Relaxed structures from a DFT study of interstitial H at the Σ7 (321)[-111] symmetric tilt grain boundary in CsCl-type RuAl

They can include metastable forms and reference structures, such as a clean host or a free molecule. Learned potentials proposed many of the starting structures, and made any amorphous part.

A slab (Al90HRu90, net moment 9 μB), relaxed in r2SCAN with the first 24 atoms held:
181
Lattice="8.6113 -6.4441 0 6.889 6.4441 0 0 0 36.19" pbc="T T F"
Al 6.046 -1.102 15.931
Al 11.212 -1.102 15.931
Al 7.768 5.342 15.931
Ru 3.434 -1.059 16.024
Ru 8.601 -1.059 16.024
Ru 13.768 -1.059 16.024
Ru 1.659 0.991 17.229
Ru 6.826 0.991 17.229
Ru 11.992 0.991 17.229
Al 7.652 -5.491 17.29
Al 4.207 0.953 17.29
Al 9.374 0.953 17.29
Ru 6.867 -3.093 17.421
Ru 12.033 -3.093 17.421
Ru 8.589 3.351 17.421
Al 4.282 -3.061 17.555
Al 9.449 -3.061 17.555
Al 6.005 3.383 17.555
Ru 3.332 -0.911 18.633
Ru 8.499 -0.911 18.633
Ru 13.665 -0.911 18.633
Al 5.945 -0.894 18.704
Al 11.111 -0.894 18.704
Al 7.667 5.55 18.704
Al 7.63 -5.663 6.506
Al 4.185 0.782 6.505
Al 9.352 0.781 6.506
Ru 1.623 0.767 6.578
Ru 6.79 0.767 6.578
Ru 11.956 0.767 6.578
Ru 5.245 -1.434 7.225
Ru 10.411 -1.434 7.225
Ru 6.967 5.01 7.225
Al 2.676 -1.514 7.281
Al 7.842 -1.514 7.281
Al 13.009 -1.514 7.281
Ru 8.777 -3.81 7.876
Ru 5.333 2.634 7.876
Ru 10.5 2.634 7.876
Al 6.172 -3.741 7.993
Al 11.339 -3.741 7.993
Al 7.894 2.703 7.994
Ru 3.468 0.366 8.843
Ru 8.634 0.366 8.843
Ru 13.801 0.366 8.843
Al 0.883 0.33 8.906
Al 6.049 0.33 8.906
Al 11.216 0.33 8.906
Ru 6.951 -1.951 9.628
Ru 12.118 -1.951 9.628
Al 4.359 -1.943 9.614
Al 9.526 -1.943 9.614
Al 6.081 4.501 9.614
Ru 8.673 4.493 9.628
Al 7.851 -4.228 10.344
Al 4.406 2.216 10.344
Al 9.573 2.216 10.344
Ru 10.42 -4.228 10.375
Ru 6.976 2.217 10.375
Ru 12.142 2.217 10.375
Al 2.618 -0.106 11.22
Ru 5.198 -0.101 11.215
Al 7.784 -0.106 11.22
Ru 10.365 -0.101 11.215
Al 12.951 -0.106 11.22
Ru 6.921 6.343 11.215
Ru 3.466 -2.401 12.016
Al 6.037 -2.399 12.049
Ru 8.633 -2.401 12.016
Al 11.204 -2.399 12.049
Ru 5.188 4.043 12.016
Al 7.759 4.045 12.049
Al 9.552 -4.682 12.733
Al 6.107 1.762 12.733
Al 11.274 1.762 12.733
Ru 6.961 -4.679 12.75
Ru 3.516 1.765 12.75
Ru 8.683 1.765 12.75
Ru 1.737 -0.558 13.602
Al 4.332 -0.571 13.589
Ru 6.904 -0.558 13.602
Al 9.499 -0.571 13.589
Ru 12.071 -0.558 13.602
Al 14.666 -0.571 13.589
Al 7.701 -2.862 14.444
Al 4.257 3.582 14.444
Al 9.424 3.582 14.444
Ru 5.109 -2.897 14.514
Ru 10.275 -2.897 14.514
Ru 6.831 3.548 14.514
Al 2.777 1.297 15.032
Al 7.944 1.297 15.032
Al 13.111 1.297 15.032
Ru 8.77 -5.15 15.142
Ru 5.326 1.294 15.142
Ru 10.492 1.294 15.142
Ru 8.639 -4.949 19.435
Ru 5.195 1.497 19.433
Ru 10.361 1.495 19.433
Al 2.627 1.491 19.511
Al 7.794 1.494 19.508
Al 12.96 1.491 19.509
Ru 5.068 -2.689 20.147
Ru 10.234 -2.69 20.148
Al 7.638 -2.707 20.169
Al 4.193 3.737 20.171
Al 9.36 3.738 20.17
Ru 6.79 3.756 20.151
Ru 1.687 -0.379 21.032
Al 4.282 -0.358 21.027
Ru 6.855 -0.378 21.026
Al 9.449 -0.358 21.028
Ru 12.022 -0.38 21.029
Al 14.616 -0.359 21.03
Ru 6.866 -4.51 21.831
Al 9.451 -4.521 21.844
Ru 3.421 1.933 21.835
Al 6.007 1.925 21.843
Ru 8.587 1.936 21.832
Al 11.173 1.925 21.839
Ru 3.393 -2.214 22.572
Al 5.965 -2.221 22.569
Ru 8.56 -2.216 22.573
Al 11.13 -2.224 22.572
Ru 5.115 4.227 22.576
Al 7.69 4.221 22.584
Ru 8.583 -6.36 23.434
Al 2.556 0.08 23.426
Ru 5.134 0.085 23.429
Al 7.721 0.082 23.414
Ru 10.303 0.088 23.428
Al 12.891 0.082 23.418
Al 7.733 -4.052 24.211
Ru 10.308 -4.066 24.226
Al 4.285 2.388 24.217
Ru 6.863 2.38 24.225
Al 9.45 2.397 24.209
Ru 12.035 2.382 24.212
Al 4.245 -1.761 24.97
Ru 6.829 -1.768 24.965
Al 9.414 -1.767 24.969
Ru 11.995 -1.769 24.967
Al 5.97 4.679 24.976
Ru 8.549 4.682 24.993
Ru 3.43 0.545 25.825
Al 6.026 0.547 25.838
Ru 8.598 0.545 25.805
Al 11.198 0.544 25.837
Ru 13.769 0.55 25.813
Al 0.863 0.547 25.855
Al 6.017 -3.602 26.609
Ru 8.602 -3.609 26.595
Al 11.182 -3.603 26.618
Ru 5.157 2.835 26.597
Al 7.744 2.836 26.615
Ru 10.336 2.829 26.585
Al 2.519 -1.343 27.323
Ru 5.103 -1.293 27.349
Al 7.679 -1.335 27.279
Al 12.841 -1.321 27.268
Ru 10.266 -1.294 27.352
Ru 6.815 5.146 27.377
Al 7.805 -5.4 28.199
Al 9.523 1.044 28.174
Al 4.359 1.051 28.21
Ru 1.8 0.976 28.334
Ru 6.963 0.95 28.304
Ru 12.132 0.981 28.323
Al 9.499 -3.173 28.942
Al 4.304 -3.149 28.937
Al 6.063 3.24 28.94
Ru 6.892 -3.089 28.987
Ru 12.087 -3.054 28.997
Ru 8.59 3.336 29.024
Ru 8.418 -0.89 29.614
Ru 13.576 -0.894 29.611
Ru 3.289 -0.843 29.646
Al 5.82 -0.867 29.69
Al 10.959 -0.848 29.692
Al 7.558 5.539 29.708
H 7.687 3.626 30.398

A slab (Al90HRu90, net moment 9.5 μB), relaxed in r2SCAN with the first 24 atoms held:
181
Lattice="8.6113 -6.4441 0 6.889 6.4441 0 0 0 36.19" pbc="T T F"
Al 6.046 -1.102 15.931
Al 11.212 -1.102 15.931
Al 7.768 5.342 15.931
Ru 3.434 -1.059 16.024
Ru 8.601 -1.059 16.024
Ru 13.768 -1.059 16.024
Ru 1.659 0.991 17.229
Ru 6.826 0.991 17.229
Ru 11.992 0.991 17.229
Al 7.652 -5.491 17.29
Al 4.207 0.953 17.29
Al 9.374 0.953 17.29
Ru 6.867 -3.093 17.421
Ru 12.033 -3.093 17.421
Ru 8.589 3.351 17.421
Al 4.282 -3.061 17.555
Al 9.449 -3.061 17.555
Al 6.005 3.383 17.555
Ru 3.332 -0.911 18.633
Ru 8.499 -0.911 18.633
Ru 13.665 -0.911 18.633
Al 5.945 -0.894 18.704
Al 11.111 -0.894 18.704
Al 7.667 5.55 18.704
H 11.509 -2.038 6.04
Al 7.624 -5.672 6.491
Al 4.183 0.79 6.503
Al 9.363 0.782 6.508
Ru 1.617 0.763 6.586
Ru 6.787 0.764 6.599
Ru 11.965 0.821 6.588
Al 13 -1.557 7.234
Ru 5.26 -1.423 7.227
Ru 10.462 -1.422 7.182
Ru 6.96 5.007 7.22
Al 2.681 -1.517 7.283
Al 7.876 -1.526 7.285
Ru 8.788 -3.831 7.876
Ru 5.372 2.614 7.887
Ru 10.518 2.639 7.878
Al 6.193 -3.732 8.003
Al 11.354 -3.725 7.965
Al 7.92 2.716 7.997
Ru 3.464 0.369 8.839
Ru 8.618 0.368 8.838
Ru 13.791 0.355 8.825
Al 0.874 0.314 8.912
Al 6.042 0.321 8.931
Al 11.205 0.327 8.9
Ru 6.959 -1.953 9.63
Ru 12.129 -1.955 9.615
Al 4.366 -1.939 9.621
Al 9.534 -1.94 9.607
Al 6.087 4.502 9.614
Ru 8.682 4.49 9.636
Al 7.848 -4.24 10.339
Al 4.404 2.215 10.346
Al 9.576 2.211 10.348
Ru 10.419 -4.229 10.361
Ru 6.973 2.222 10.387
Ru 12.143 2.215 10.375
Al 2.619 -0.104 11.221
Ru 5.199 -0.1 11.225
Al 7.789 -0.105 11.225
Ru 10.371 -0.107 11.21
Al 12.955 -0.107 11.214
Ru 6.92 6.34 11.217
Ru 3.468 -2.402 12.018
Al 6.038 -2.402 12.049
Ru 8.634 -2.404 12.008
Al 11.206 -2.404 12.042
Ru 5.189 4.044 12.015
Al 7.762 4.045 12.055
Ru 6.963 -4.682 12.749
Al 9.555 -4.681 12.727
Al 6.109 1.764 12.739
Al 11.274 1.758 12.731
Ru 3.517 1.763 12.75
Ru 8.685 1.764 12.755
Ru 1.737 -0.557 13.603
Al 4.332 -0.573 13.593
Ru 6.905 -0.559 13.603
Al 9.501 -0.573 13.584
Ru 12.071 -0.56 13.599
Al 14.665 -0.574 13.59
Al 7.703 -2.863 14.441
Al 4.258 3.582 14.441
Al 9.424 3.582 14.445
Ru 5.109 -2.899 14.515
Ru 10.276 -2.897 14.512
Ru 6.832 3.547 14.517
Al 2.778 1.299 15.032
Al 7.944 1.296 15.033
Al 13.112 1.295 15.03
Ru 8.771 -5.15 15.14
Ru 5.325 1.293 15.143
Ru 10.494 1.292 15.141
Ru 8.64 -4.948 19.433
Ru 5.195 1.496 19.434
Ru 10.362 1.495 19.434
Al 2.627 1.492 19.509
Al 7.794 1.492 19.509
Al 12.961 1.492 19.509
Ru 5.069 -2.69 20.148
Ru 10.235 -2.69 20.148
Ru 6.791 3.755 20.148
Al 7.638 -2.707 20.17
Al 4.193 3.737 20.17
Al 9.36 3.737 20.17
Ru 1.688 -0.379 21.029
Al 4.283 -0.359 21.029
Ru 6.855 -0.379 21.029
Al 9.45 -0.359 21.029
Ru 12.022 -0.379 21.029
Al 14.616 -0.359 21.029
Ru 6.865 -4.51 21.832
Al 9.451 -4.52 21.842
Ru 3.421 1.934 21.832
Al 6.007 1.924 21.842
Ru 8.588 1.934 21.832
Al 11.174 1.924 21.842
Ru 3.393 -2.215 22.574
Al 5.965 -2.223 22.574
Ru 8.56 -2.215 22.574
Al 11.132 -2.223 22.574
Ru 5.115 4.229 22.574
Al 7.688 4.221 22.574
Ru 8.581 -6.359 23.431
Al 2.557 0.083 23.42
Ru 5.136 0.085 23.431
Al 7.724 0.083 23.42
Ru 10.303 0.085 23.431
Al 12.89 0.083 23.42
Al 7.729 -4.051 24.211
Ru 10.308 -4.065 24.221
Al 4.285 2.393 24.211
Ru 6.863 2.38 24.221
Al 9.452 2.393 24.211
Ru 12.03 2.38 24.221
Al 4.249 -1.766 24.972
Ru 6.831 -1.765 24.973
Al 9.416 -1.766 24.972
Ru 11.998 -1.765 24.973
Al 5.972 4.678 24.972
Ru 8.553 4.679 24.973
Al 0.865 0.547 25.844
Ru 3.437 0.548 25.815
Al 6.032 0.547 25.844
Ru 8.604 0.548 25.815
Al 11.198 0.547 25.844
Ru 13.77 0.548 25.815
Al 6.013 -3.605 26.61
Ru 8.601 -3.61 26.594
Al 11.18 -3.605 26.61
Ru 5.156 2.834 26.594
Al 7.735 2.839 26.61
Ru 10.323 2.834 26.594
Al 2.518 -1.329 27.286
Al 7.684 -1.329 27.286
Al 12.851 -1.329 27.286
Ru 5.104 -1.296 27.356
Ru 10.271 -1.296 27.357
Ru 6.827 5.148 27.356
Al 7.805 -5.405 28.201
Al 4.36 1.039 28.201
Al 9.527 1.039 28.2
Ru 1.802 0.967 28.323
Ru 6.969 0.967 28.323
Ru 12.135 0.967 28.323
Al 4.337 -3.182 28.936
Al 9.504 -3.182 28.937
Al 6.059 3.262 28.936
Ru 6.903 -3.088 28.988
Ru 12.07 -3.088 28.988
Ru 8.625 3.356 28.988
Ru 3.262 -0.9 29.62
Ru 8.429 -0.9 29.62
Ru 13.596 -0.9 29.62
Al 5.822 -0.876 29.695
Al 10.989 -0.876 29.695
Al 7.545 5.568 29.695

A slab (Al90HRu90, net moment 8.3 μB), relaxed in r2SCAN with the first 24 atoms held:
181
Lattice="8.6113 -6.4441 0 6.889 6.4441 0 0 0 36.19" pbc="T T F"
Al 6.046 -1.102 15.931
Al 11.212 -1.102 15.931
Al 7.768 5.342 15.931
Ru 3.434 -1.059 16.024
Ru 8.601 -1.059 16.024
Ru 13.768 -1.059 16.024
Ru 1.659 0.991 17.229
Ru 6.826 0.991 17.229
Ru 11.992 0.991 17.229
Al 7.652 -5.491 17.29
Al 4.207 0.953 17.29
Al 9.374 0.953 17.29
Ru 6.867 -3.093 17.421
Ru 12.033 -3.093 17.421
Ru 8.589 3.351 17.421
Al 4.282 -3.061 17.555
Al 9.449 -3.061 17.555
Al 6.005 3.383 17.555
Ru 3.332 -0.911 18.633
Ru 8.499 -0.911 18.633
Ru 13.665 -0.911 18.633
Al 5.945 -0.894 18.704
Al 11.111 -0.894 18.704
Al 7.667 5.55 18.704
Al 7.631 -5.663 6.506
Al 4.186 0.781 6.506
Al 9.353 0.781 6.506
Ru 1.624 0.767 6.578
Ru 6.791 0.767 6.578
Ru 11.957 0.767 6.578
Ru 5.245 -1.435 7.225
Ru 10.412 -1.435 7.225
Ru 6.968 5.009 7.225
Al 2.676 -1.514 7.281
Al 7.843 -1.514 7.281
Al 13.01 -1.514 7.281
Ru 8.778 -3.81 7.876
Ru 5.334 2.634 7.876
Ru 10.5 2.634 7.876
Al 6.173 -3.741 7.994
Al 11.34 -3.741 7.994
Al 7.895 2.703 7.994
Ru 3.468 0.365 8.843
Ru 8.635 0.365 8.843
Ru 13.802 0.365 8.843
Al 0.883 0.329 8.906
Al 6.05 0.329 8.906
Al 11.216 0.329 8.906
Ru 6.952 -1.952 9.628
Ru 12.118 -1.952 9.628
Al 4.359 -1.943 9.615
Al 9.526 -1.943 9.615
Al 6.082 4.501 9.615
Ru 8.674 4.492 9.628
Al 7.851 -4.228 10.344
Al 4.407 2.216 10.344
Al 9.574 2.216 10.344
Ru 10.421 -4.228 10.375
Ru 6.976 2.216 10.375
Ru 12.143 2.216 10.375
Al 2.618 -0.106 11.22
Ru 5.199 -0.101 11.215
Al 7.785 -0.106 11.22
Ru 10.365 -0.101 11.215
Al 12.952 -0.106 11.221
Ru 6.921 6.343 11.215
Ru 3.467 -2.401 12.016
Al 6.037 -2.399 12.049
Ru 8.633 -2.401 12.016
Al 11.204 -2.399 12.049
Ru 5.189 4.043 12.016
Al 7.76 4.045 12.049
Al 9.552 -4.683 12.733
Al 6.107 1.762 12.733
Al 11.274 1.762 12.733
Ru 6.961 -4.679 12.75
Ru 3.517 1.765 12.75
Ru 8.683 1.765 12.75
Ru 1.737 -0.558 13.602
Al 4.332 -0.571 13.589
Ru 6.904 -0.558 13.602
Al 9.499 -0.571 13.589
Ru 12.071 -0.558 13.602
Al 14.666 -0.571 13.589
Al 7.701 -2.862 14.444
Al 4.257 3.582 14.444
Al 9.423 3.582 14.444
Ru 5.108 -2.897 14.515
Ru 10.275 -2.897 14.514
Ru 6.831 3.547 14.514
Al 2.778 1.297 15.032
Al 7.944 1.297 15.032
Al 13.111 1.297 15.032
Ru 8.77 -5.15 15.142
Ru 5.326 1.294 15.142
Ru 10.492 1.294 15.141
Ru 8.64 -4.949 19.434
Ru 5.195 1.496 19.433
Ru 10.361 1.496 19.433
Al 2.627 1.491 19.51
Al 7.794 1.493 19.509
Al 12.96 1.493 19.508
Ru 5.068 -2.689 20.148
Ru 10.235 -2.69 20.147
Al 7.638 -2.707 20.169
Al 4.194 3.737 20.171
Al 9.36 3.738 20.17
Ru 6.791 3.756 20.15
Ru 1.688 -0.379 21.031
Al 4.282 -0.359 21.028
Ru 6.854 -0.378 21.028
Al 9.449 -0.357 21.028
Ru 12.021 -0.379 21.027
Al 14.616 -0.359 21.03
Ru 6.865 -4.509 21.831
Al 9.451 -4.52 21.843
Ru 3.421 1.933 21.834
Al 6.007 1.924 21.842
Ru 8.587 1.937 21.833
Al 11.173 1.925 21.84
Ru 3.393 -2.215 22.575
Al 5.966 -2.222 22.573
Ru 8.561 -2.215 22.571
Al 11.133 -2.222 22.573
Ru 5.117 4.228 22.575
Al 7.69 4.223 22.585
Ru 8.58 -6.359 23.434
Al 2.555 0.08 23.422
Ru 5.135 0.084 23.43
Al 7.723 0.085 23.415
Ru 10.302 0.088 23.43
Al 12.888 0.082 23.414
Ru 10.308 -4.064 24.22
Al 7.729 -4.048 24.206
Al 4.284 2.392 24.215
Ru 6.86 2.378 24.222
Al 9.448 2.398 24.212
Ru 12.028 2.381 24.218
Al 4.249 -1.764 24.975
Ru 6.836 -1.763 24.968
Al 9.418 -1.766 24.969
Ru 11.998 -1.765 24.97
Al 5.974 4.673 24.977
Ru 8.558 4.683 24.995
Al 0.861 0.544 25.844
Ru 3.431 0.547 25.817
Al 6.026 0.548 25.841
Ru 8.601 0.546 25.809
Ru 13.768 0.548 25.802
Al 11.197 0.555 25.84
Al 6.011 -3.606 26.6
Ru 8.602 -3.611 26.587
Al 11.176 -3.604 26.617
Ru 5.146 2.829 26.605
Al 7.729 2.836 26.607
Ru 10.317 2.84 26.593
Al 2.535 -1.311 27.349
Ru 5.126 -1.303 27.34
Al 7.697 -1.337 27.293
Ru 10.285 -1.291 27.348
Al 12.854 -1.317 27.275
Ru 6.827 5.146 27.364
Al 7.795 -5.409 28.18
Al 4.332 1.005 28.198
Al 9.527 1.028 28.183
Ru 6.96 0.951 28.315
Ru 12.136 0.979 28.327
Ru 1.756 1.029 28.355
Al 4.308 -3.153 28.941
Al 9.477 -3.13 28.928
Al 6.064 3.242 28.93
Ru 6.888 -3.11 28.977
Ru 12.08 -3.056 29.003
Ru 8.602 3.307 28.976
Ru 8.429 -0.873 29.63
Ru 13.612 -0.916 29.61
Ru 3.315 -0.876 29.679
Al 5.832 -0.901 29.69
Al 10.983 -0.846 29.694
Al 7.593 5.512 29.681
H 2.116 0.507 30.013

A slab (Al90HRu90, net moment 8.3 μB), relaxed in r2SCAN with the first 24 atoms held:
181
Lattice="8.6113 -6.4441 0 6.889 6.4441 0 0 0 36.19" pbc="T T F"
Al 6.046 -1.102 15.931
Al 11.212 -1.102 15.931
Al 7.768 5.342 15.931
Ru 3.434 -1.059 16.024
Ru 8.601 -1.059 16.024
Ru 13.768 -1.059 16.024
Ru 1.659 0.991 17.229
Ru 6.826 0.991 17.229
Ru 11.992 0.991 17.229
Al 7.652 -5.491 17.29
Al 4.207 0.953 17.29
Al 9.374 0.953 17.29
Ru 6.867 -3.093 17.421
Ru 12.033 -3.093 17.421
Ru 8.589 3.351 17.421
Al 4.282 -3.061 17.555
Al 9.449 -3.061 17.555
Al 6.005 3.383 17.555
Ru 3.332 -0.911 18.633
Ru 8.499 -0.911 18.633
Ru 13.665 -0.911 18.633
Al 5.945 -0.894 18.704
Al 11.111 -0.894 18.704
Al 7.667 5.55 18.704
Al 7.623 -5.639 6.5
Al 4.196 0.758 6.511
Al 9.378 0.759 6.506
H 5.829 3.755 6.544
Ru 1.617 0.743 6.586
Ru 6.827 0.72 6.556
Ru 11.969 0.802 6.558
Ru 5.25 -1.454 7.228
Ru 10.409 -1.456 7.227
Ru 6.98 5.018 7.178
Al 2.69 -1.515 7.293
Al 7.849 -1.529 7.286
Al 12.981 -1.456 7.297
Ru 5.302 2.641 7.834
Ru 8.78 -3.813 7.882
Ru 10.497 2.633 7.882
Al 6.176 -3.753 8.004
Al 11.329 -3.757 8.005
Al 7.887 2.693 8.011
Ru 8.643 0.361 8.84
Ru 13.822 0.366 8.849
Al 0.903 0.332 8.91
Al 6.061 0.34 8.886
Al 11.229 0.325 8.888
Ru 3.491 0.367 8.851
Ru 6.953 -1.95 9.631
Ru 12.126 -1.955 9.626
Al 4.364 -1.946 9.619
Al 9.532 -1.946 9.616
Al 6.09 4.496 9.599
Ru 8.68 4.487 9.629
Al 7.856 -4.226 10.348
Al 4.412 2.217 10.347
Al 9.577 2.21 10.345
Ru 10.424 -4.229 10.386
Ru 6.98 2.214 10.378
Ru 12.146 2.211 10.376
Al 2.625 -0.11 11.219
Ru 5.209 -0.102 11.212
Al 7.793 -0.106 11.219
Ru 10.374 -0.103 11.209
Al 12.958 -0.109 11.219
Ru 6.927 6.34 11.213
Ru 3.471 -2.405 12.018
Al 6.041 -2.401 12.049
Ru 8.638 -2.402 12.017
Ru 5.195 4.042 12.013
Al 7.764 4.044 12.049
Al 11.21 -2.397 12.05
Al 9.553 -4.685 12.737
Ru 3.52 1.763 12.75
Al 6.111 1.76 12.735
Al 11.278 1.758 12.733
Ru 6.965 -4.681 12.752
Ru 8.688 1.764 12.752
Ru 1.741 -0.559 13.602
Al 4.337 -0.573 13.587
Ru 6.909 -0.559 13.602
Al 9.504 -0.571 13.586
Ru 12.076 -0.559 13.602
Al 14.67 -0.573 13.588
Al 7.704 -2.864 14.445
Al 4.26 3.581 14.442
Al 9.426 3.581 14.445
Ru 5.111 -2.897 14.514
Ru 10.278 -2.897 14.515
Ru 6.834 3.546 14.515
Al 2.78 1.297 15.031
Al 7.946 1.296 15.032
Al 13.113 1.296 15.032
Ru 8.772 -5.152 15.143
Ru 5.327 1.293 15.141
Ru 10.494 1.293 15.141
Ru 8.64 -4.949 19.433
Ru 5.195 1.495 19.433
Ru 10.362 1.496 19.433
Al 2.627 1.492 19.509
Al 7.794 1.492 19.509
Al 12.961 1.492 19.509
Ru 5.069 -2.69 20.148
Ru 10.235 -2.69 20.148
Ru 6.791 3.754 20.148
Al 7.638 -2.707 20.17
Al 4.194 3.737 20.17
Al 9.361 3.737 20.17
Ru 1.689 -0.379 21.029
Al 4.283 -0.359 21.029
Ru 6.855 -0.379 21.029
Al 9.45 -0.359 21.029
Ru 12.022 -0.379 21.029
Al 14.616 -0.359 21.029
Ru 6.866 -4.51 21.833
Al 9.452 -4.52 21.842
Ru 3.421 1.934 21.833
Al 6.007 1.924 21.842
Ru 8.588 1.934 21.832
Al 11.174 1.924 21.842
Ru 3.393 -2.215 22.574
Al 5.965 -2.223 22.574
Ru 8.56 -2.215 22.574
Al 11.132 -2.223 22.574
Ru 5.115 4.229 22.574
Al 7.688 4.221 22.574
Ru 8.581 -6.359 23.431
Al 2.557 0.083 23.42
Ru 5.136 0.085 23.431
Al 7.724 0.083 23.42
Ru 10.303 0.085 23.431
Al 12.89 0.083 23.42
Al 7.729 -4.051 24.211
Ru 10.308 -4.065 24.221
Al 4.285 2.393 24.211
Ru 6.863 2.38 24.221
Al 9.452 2.393 24.211
Ru 12.03 2.38 24.221
Al 4.249 -1.766 24.972
Ru 6.831 -1.765 24.973
Al 9.416 -1.766 24.972
Ru 11.998 -1.765 24.973
Al 5.972 4.678 24.972
Ru 8.553 4.679 24.973
Al 0.865 0.547 25.844
Ru 3.437 0.548 25.815
Al 6.032 0.547 25.844
Ru 8.604 0.548 25.815
Al 11.198 0.547 25.844
Ru 13.77 0.548 25.815
Al 6.013 -3.605 26.61
Ru 8.601 -3.61 26.594
Al 11.18 -3.605 26.61
Ru 5.156 2.834 26.594
Al 7.735 2.839 26.61
Ru 10.323 2.834 26.594
Al 2.518 -1.329 27.286
Al 7.684 -1.329 27.286
Al 12.851 -1.329 27.286
Ru 5.104 -1.296 27.357
Ru 10.271 -1.296 27.357
Ru 6.826 5.148 27.357
Al 7.805 -5.405 28.201
Al 4.36 1.039 28.201
Al 9.527 1.039 28.201
Ru 1.802 0.967 28.323
Ru 6.969 0.967 28.323
Ru 12.135 0.967 28.323
Al 4.337 -3.182 28.937
Al 9.504 -3.182 28.937
Al 6.059 3.262 28.937
Ru 6.903 -3.088 28.988
Ru 12.07 -3.088 28.988
Ru 8.625 3.356 28.988
Ru 3.262 -0.9 29.62
Ru 8.429 -0.9 29.62
Ru 13.596 -0.9 29.62
Al 5.822 -0.876 29.695
Al 10.989 -0.876 29.695
Al 7.545 5.568 29.695
